Relaxed crystal structures

Mn5Rh (Cmmm), relaxed in r2SCAN:
{"group": "Cmmm", "cell": {"a": 3.828, "b": 11.484, "c": 3.861}, "sites": [["Mn", "2a", 0, 0, 0], ["Mn", "4i", 0, 0.3381, 0], ["Mn", "4j", 0, 0.165, 0.5], ["Rh", "2c", 0.5, 0, 0.5]]}

Tc5Co (Cmmm), relaxed in r2SCAN:
{"group": "Cmmm", "cell": {"a": 3.807, "b": 11.356, "c": 3.786}, "sites": [["Tc", "2a", 0, 0, 0], ["Tc", "4i", 0, 0.3369, 0], ["Tc", "4j", 0, 0.1628, 0.5], ["Co", "2c", 0.5, 0, 0.5]]}

Re5Co (Cmmm), relaxed in r2SCAN:
{"group": "Cmmm", "cell": {"a": 3.826, "b": 11.458, "c": 3.829}, "sites": [["Re", "2a", 0, 0, 0], ["Re", "4i", 0, 0.3381, 0], ["Re", "4j", 0, 0.162, 0.5], ["Co", "2c", 0.5, 0, 0.5]]}

Mn5Co (Cmmm), relaxed in r2SCAN:
{"group": "Cmmm", "cell": {"a": 3.129, "b": 12.492, "c": 4.174}, "sites": [["Mn", "2a", 0, 0, 0], ["Mn", "4i", 0, 0.3366, 0], ["Mn", "4j", 0, 0.1618, 0.5], ["Co", "2c", 0.5, 0, 0.5]]}

Re (Fm-3m), relaxed in r2SCAN:
{"group": "Fm-3m", "cell": {"a": 3.893}, "sites": [["Re", "4a", 0, 0, 0]]}

Mn5Pd (Cmmm), relaxed in r2SCAN:
{"group": "Cmmm", "cell": {"a": 3.511, "b": 12.091, "c": 4.116}, "sites": [["Mn", "2a", 0, 0, 0], ["Mn", "4i", 0, 0.3362, 0], ["Mn", "4j", 0, 0.1704, 0.5], ["Pd", "2c", 0.5, 0, 0.5]]}
